Relaxed structures from a DFT study of the gas-phase silylation Si(CH3)3(N(CH3)2) + Si2H6 → CH3N(CH3)Si(CH3)2SiH3 + SiH3CH3

They can include metastable forms and fragments. Learned potentials proposed many of the starting structures.

A free molecule (4 C, 15 H, 1 N and 2 Si atoms, singlet), relaxed in ωB97X-D3(BJ):
22
pbc="F F F"
C -0.821 -2.034 -0.371
H -1.846 -1.636 -0.399
H -0.861 -3.019 0.127
H -0.492 -2.202 -1.418
N 0.058 -1.135 0.357
C 1.409 -1.658 0.465
H 1.895 -1.799 -0.523
H 2.041 -0.982 1.059
H 1.402 -2.638 0.974
Si -0.173 0.579 0.202
C -1.984 0.986 0.439
H -2.113 2.081 0.462
H -2.617 0.598 -0.373
H -2.353 0.578 1.394
C 0.852 1.465 1.492
H 1.934 1.368 1.314
H 0.612 2.54 1.476
H 0.63 1.078 2.499
Si 0.489 1.33 -1.92
H -0.298 0.668 -3.001
H 0.308 2.803 -2.078
H 1.929 1.03 -2.175
